Relaxed structures: Pna21 BeSiN2(100) on C2/m Ga2O3(100)

2 cells of BeSiN2(100) on 3 of Ga2O3(100), with [010] along [001]; the film is strained by +1.2% and −2.4% in the plane and +0.2% along its normal. The learned potential PET-MAD placed the film on the substrate, for up to three pairs of terminations. DFT then relaxed up to 6 Å on each side of the interface, with the rest of the substrate held and the rest of the film rigid, and the same atoms of each slab alone.

The interface (28 Be, 48 Ga, 56 N, 72 O and 28 Si atoms), relaxed in r2SCAN+rVV10:
232
Lattice="0 5.807 0 -9.119 0 0 0 0 53.76" pbc="T T F"
O -7.601 1.219 7.088
O -4.562 1.219 7.088
O -1.522 1.219 7.088
O -7.599 4.522 7.107
O -4.56 4.522 7.107
O -1.52 4.522 7.107
Ga -6.081 5.777 7.365
Ga -3.042 5.777 7.365
Ga -0.002 5.777 7.365
Ga -7.6 2.866 7.966
Ga -4.56 2.866 7.966
Ga -1.52 2.866 7.966
O -6.08 2.854 9.028
O -3.04 2.854 9.028
O -0.001 2.854 9.028
O -6.079 5.8 9.256
O -3.04 5.8 9.256
O 0 5.8 9.256
Ga -7.599 5.769 10.271
Ga -4.559 5.769 10.271
Ga -1.52 5.769 10.271
Ga -6.081 2.958 10.976
Ga -3.042 2.958 10.976
Ga -0.002 2.958 10.976
O -7.601 4.153 11.111
O -4.561 4.153 11.111
O -1.522 4.153 11.111
O -7.6 1.573 11.181
O -4.561 1.573 11.181
O -1.521 1.573 11.181
O -6.079 2.749 13
O -3.04 2.749 13
O 0 2.749 13
O -6.079 0.141 13.088
O -3.04 0.141 13.088
O 0 0.141 13.088
Ga -7.599 1.353 13.168
Ga -4.559 1.353 13.168
Ga -1.52 1.353 13.168
Ga -6.079 4.341 13.976
Ga -3.04 4.341 13.976
Ga 0 4.341 13.976
O -7.599 4.299 15.014
O -4.559 4.299 15.014
O -1.52 4.299 15.014
O -7.599 1.485 15.098
O -4.559 1.485 15.098
O -1.52 1.485 15.098
Ga -6.079 1.442 16.137
Ga -3.04 1.442 16.137
Ga 0 1.442 16.137
Ga -7.599 4.431 16.945
Ga -4.559 4.431 16.945
Ga -1.52 4.431 16.945
O -6.079 5.643 17.025
O -3.04 5.643 17.025
O 0 5.643 17.025
O -6.079 3.035 17.113
O -3.04 3.035 17.113
O 0 3.035 17.113
O -7.599 4.206 18.941
O -4.559 4.206 18.941
O -1.52 4.206 18.941
O -7.599 1.599 19.029
O -4.559 1.599 19.029
O -1.52 1.599 19.029
Ga -6.079 2.811 19.109
Ga -3.04 2.811 19.109
Ga 0 2.811 19.109
Ga -7.599 5.799 19.917
Ga -4.559 5.799 19.917
Ga -1.52 5.799 19.917
O -6.079 2.943 21.04
O -3.04 2.943 21.04
O 0 2.943 21.04
O -6.079 5.756 20.956
O -3.04 5.756 20.956
O 0 5.756 20.956
Ga -7.599 2.9 22.078
Ga -4.559 2.9 22.078
Ga -1.52 2.9 22.078
Ga -6.079 0.081 22.886
Ga -3.04 0.081 22.886
Ga 0 0.081 22.886
O -7.599 1.293 22.966
O -4.559 1.293 22.966
O -1.52 1.293 22.966
O -7.599 4.492 23.054
O -4.559 4.492 23.054
O -1.52 4.492 23.054
O -0.022 3.068 24.914
O -6.013 5.662 24.87
O -3.07 5.682 24.914
O -0.034 5.658 24.851
O -6.022 3.063 25.002
Ga -7.599 4.238 25.004
Ga -1.545 4.258 25.041
O -3.081 3.039 25.051
Ga -4.543 4.289 25.069
Ga -5.962 1.436 25.841
Ga -0.067 1.459 25.782
Ga -3.047 1.433 25.993
O -7.574 1.403 26.665
O -1.502 1.487 26.918
O -7.59 4.482 26.86
O -1.566 4.443 26.951
O -4.559 1.316 27.099
O -4.565 4.37 27.114
Ga 0 4.558 27.91
Ga -6.171 4.278 27.972
Ga -3 4.282 28.062
Ga -7.685 1.489 28.495
O -0.011 0.366 28.714
O -6.213 2.598 28.745
O -8.932 2.932 28.665
O -2.925 2.614 28.93
Ga -1.226 1.738 29.054
Ga -4.568 1.754 29.135
O -6.735 5.511 29.265
O -2.773 5.479 29.436
Si -6.712 4.987 30.909
N -5.035 1.908 31.007
N -0.688 1.938 30.994
Si -2.268 4.987 30.981
N -5.059 4.849 31.114
N -0.594 4.871 31.052
Be -6.666 2.013 31.275
Be -2.21 2.014 31.451
N -7.389 3.482 31.58
Be -0.02 0.513 31.717
Si -0.032 3.405 31.676
N -7.368 0.551 31.778
Si -4.535 3.403 31.794
N -2.823 3.505 31.78
Be -4.521 0.484 31.85
N -2.83 0.537 31.904
N -0.491 3.378 33.417
Si -6.833 0.496 33.46
N -5.104 0.509 33.525
Si -2.243 0.49 33.52
N -0.521 0.513 33.516
Be -6.803 3.425 33.485
N -5.088 3.358 33.457
Be -2.221 3.445 33.485
N -7.366 1.947 34.253
Si -4.542 1.95 34.31
N -2.803 1.947 34.285
Si -9.103 1.967 34.289
Be -9.091 4.842 34.265
Be -4.541 4.844 34.291
N -7.358 4.869 34.286
N -2.803 4.868 34.314
Si -6.817 4.857 35.947
Si -2.258 4.857 35.947
Be -6.806 1.949 35.961
Be -2.246 1.949 35.961
N -5.07 1.97 35.951
N -0.511 1.97 35.951
N -5.087 4.833 35.981
N -0.527 4.833 35.981
Be -9.086 0.499 36.784
N -7.351 0.477 36.79
Be -4.527 0.499 36.784
N -2.792 0.477 36.79
Si -9.097 3.397 36.794
N -7.367 3.422 36.762
Si -4.538 3.397 36.794
N -2.808 3.422 36.762
Si -6.816 0.494 38.436
Si -2.257 0.494 38.436
Be -6.805 3.401 38.449
N -5.07 3.38 38.441
Be -2.246 3.401 38.449
N -0.511 3.38 38.441
N -5.087 0.519 38.471
N -0.527 0.519 38.471
N -7.363 1.929 39.252
N -2.804 1.929 39.252
Si -9.094 1.954 39.284
Si -4.534 1.954 39.284
Be -9.086 4.852 39.272
N -7.35 4.873 39.278
Be -4.526 4.852 39.272
N -2.791 4.873 39.278
Be -6.806 1.949 40.939
Be -2.246 1.949 40.939
N -5.07 1.97 40.929
N -0.511 1.97 40.929
Si -6.817 4.857 40.925
Si -2.258 4.857 40.925
N -5.087 4.833 40.959
N -0.527 4.833 40.959
N -7.367 3.422 41.74
N -2.808 3.422 41.74
Be -9.086 0.499 41.762
N -7.351 0.477 41.768
Be -4.527 0.499 41.762
N -2.792 0.477 41.768
Si -9.097 3.397 41.772
Si -4.538 3.397 41.772
Si -6.836 0.489 43.419
N -5.096 0.508 43.445
Si -2.277 0.489 43.419
N -0.536 0.508 43.445
Be -6.818 3.411 43.438
N -5.08 3.386 43.423
Be -2.258 3.411 43.438
N -0.52 3.386 43.423
Si -9.089 1.943 44.212
N -7.375 1.944 44.184
Si -4.529 1.943 44.212
N -2.816 1.944 44.184
Be -9.062 4.862 44.167
Be -4.502 4.862 44.167
N -7.347 4.867 44.266
N -2.787 4.867 44.266
N -5.093 1.966 45.899
N -0.534 1.966 45.899
Si -6.856 4.947 45.993
N -5.112 4.872 46.009
Si -2.297 4.947 45.993
N -0.552 4.872 46.009
Be -6.817 1.91 46.054
Be -2.257 1.91 46.054
Be -8.933 0.518 46.475
Be -4.373 0.518 46.475
Si -8.979 3.411 46.461
Si -4.419 3.411 46.461
N -7.397 0.535 46.705
N -2.837 0.535 46.705
N -7.363 3.428 46.682
N -2.803 3.428 46.682

The strained slab of Pna21 BeSiN2(100) alone (28 Be, 56 N and 28 Si atoms), relaxed in r2SCAN+rVV10:
112
Lattice="0 5.807 0 -9.119 0 0 0 0 28.8" pbc="T T F"
N -5.109 1.91 6.546
N -0.549 1.91 6.546
N -5.076 4.824 6.567
N -0.517 4.824 6.567
Be -6.649 1.924 6.766
Be -2.09 1.924 6.766
Si -6.693 4.842 6.78
Si -2.133 4.842 6.78
Be -9.094 0.533 7.211
Be -4.534 0.533 7.211
Si -4.564 3.307 7.25
Si -0.004 3.307 7.25
N -7.378 3.385 7.26
N -2.819 3.385 7.26
N -7.365 0.478 7.35
N -2.806 0.478 7.35
Si -6.798 0.496 9.039
Si -2.239 0.496 9.039
N -5.052 3.386 8.987
N -0.493 3.386 8.987
N -5.082 0.5 9.066
N -0.522 0.5 9.066
Be -6.768 3.392 9.064
Be -2.208 3.392 9.064
N -7.359 1.937 9.809
N -2.8 1.937 9.809
Si -9.102 1.957 9.831
Si -4.542 1.957 9.831
Be -9.085 4.838 9.816
Be -4.525 4.838 9.816
N -7.346 4.862 9.835
N -2.786 4.862 9.835
Be -6.794 1.946 11.501
Be -2.235 1.946 11.501
N -5.059 1.967 11.491
N -0.5 1.967 11.491
N -5.076 4.83 11.521
N -0.516 4.83 11.521
Si -6.806 4.854 11.487
Si -2.247 4.854 11.487
Be -9.075 0.495 12.324
N -7.34 0.473 12.33
Be -4.515 0.495 12.324
N -2.78 0.473 12.33
Si -9.086 3.394 12.334
N -7.356 3.419 12.302
Si -4.527 3.394 12.334
N -2.796 3.419 12.302
Si -6.805 0.49 13.976
N -5.075 0.515 14.011
Si -2.246 0.49 13.976
N -0.516 0.515 14.011
Be -6.794 3.397 13.989
N -5.059 3.376 13.981
Be -2.235 3.397 13.989
N -0.5 3.376 13.981
N -7.352 1.925 14.792
N -2.792 1.925 14.792
Si -9.082 1.95 14.824
Si -4.523 1.95 14.824
Be -9.074 4.848 14.812
Be -4.515 4.848 14.812
N -7.339 4.87 14.818
N -2.779 4.87 14.818
Be -6.794 1.946 16.479
Be -2.235 1.946 16.479
N -5.059 1.967 16.469
N -0.5 1.967 16.469
N -5.076 4.83 16.499
N -0.516 4.83 16.499
Si -6.806 4.854 16.465
Si -2.247 4.854 16.465
Be -9.075 0.495 17.302
N -7.34 0.473 17.308
Be -4.515 0.495 17.302
N -2.78 0.473 17.308
Si -9.086 3.394 17.312
N -7.356 3.419 17.28
Si -4.527 3.394 17.312
N -2.796 3.419 17.28
Si -6.825 0.486 18.959
N -5.085 0.504 18.985
Si -2.265 0.486 18.959
N -0.525 0.504 18.985
Be -6.806 3.407 18.978
N -5.068 3.382 18.963
Be -2.247 3.407 18.978
N -0.509 3.382 18.963
N -7.364 1.94 19.724
N -2.804 1.94 19.724
Be -9.05 4.858 19.707
Be -4.491 4.858 19.707
Si -9.078 1.94 19.752
Si -4.518 1.94 19.752
N -7.335 4.863 19.806
N -2.776 4.863 19.806
N -5.082 1.962 21.439
N -0.522 1.962 21.439
Si -6.845 4.943 21.533
N -5.1 4.868 21.549
Si -2.286 4.943 21.533
N -0.541 4.868 21.549
Be -6.805 1.906 21.594
Be -2.246 1.906 21.594
Be -8.921 0.514 22.016
Be -4.362 0.514 22.016
Si -8.967 3.407 22.001
Si -4.408 3.407 22.001
N -7.385 0.532 22.245
N -2.826 0.532 22.245
N -7.351 3.424 22.222
N -2.792 3.424 22.222
